Relaxed surfaces of CoGe (P-62m)

Miller indices refer to the conventional cell with roughly a = 4.9 Å, c = 3.8 Å. A slab's termination, or an adsorbate's site, needn't be the most stable one. Unless it was free, the lattice is the bulk crystal's, which may come from another functional.

A (0001) slab with S added as an adsorbate (Co27Ge27S), relaxed in RPBE with the first 24 atoms held:
55
Lattice="0 8.7339 0 -7.5638 4.367 0 0 0 23.745" pbc="T T F"
Ge -2.521 1.456 5.724
Ge -5.043 2.911 5.724
Ge 0 2.911 5.724
Ge -5.043 5.823 5.724
Ge 0 5.823 5.724
Ge -2.521 7.278 5.724
Ge 0 0 7.667
Co -1.173 2.032 7.717
Co -3.695 2.335 7.717
Co -5.217 4.367 7.717
Ge -2.521 4.367 7.667
Co -0.174 4.367 7.717
Co -3.695 6.399 7.717
Co -6.216 6.702 7.717
Co -1.173 6.702 7.717
Ge -5.043 8.734 7.667
Co -2.696 8.734 7.717
Co -6.216 10.766 7.717
Ge -2.521 1.456 9.65
Ge -5.043 2.911 9.65
Ge 0 2.911 9.65
Ge -5.043 5.823 9.65
Ge 0 5.823 9.65
Ge -2.521 7.278 9.65
Co -1.181 2.05 11.581
Co -3.706 2.319 11.581
Co -5.192 4.376 11.615
Ge -2.52 4.368 11.614
Co -0.152 4.369 11.602
Co -3.715 6.417 11.615
Co -6.22 6.675 11.615
Co -1.183 6.681 11.602
Ge -5.044 8.735 11.614
Co -2.677 8.732 11.581
Ge 0 8.732 11.614
Co -6.229 10.785 11.602
Ge -2.521 1.456 13.504
Ge -5.046 2.935 13.536
Ge -7.542 7.27 13.536
Ge -2.54 7.263 13.536
Ge -5.043 5.823 13.626
Ge 0 5.823 13.56
Co -3.766 2.193 15.373
Co -1.26 2.165 15.373
Co -1.341 6.47 15.403
Co -7.454 8.705 15.403
Co -2.537 8.743 15.373
Co -6.333 11.027 15.403
Co -4.838 4.343 15.563
Co -6.426 6.385 15.563
Co -3.863 6.739 15.563
Ge -2.393 4.286 15.674
Ge -0.135 8.663 15.674
Ge -5.037 8.886 15.674
S -5.043 5.823 17.088
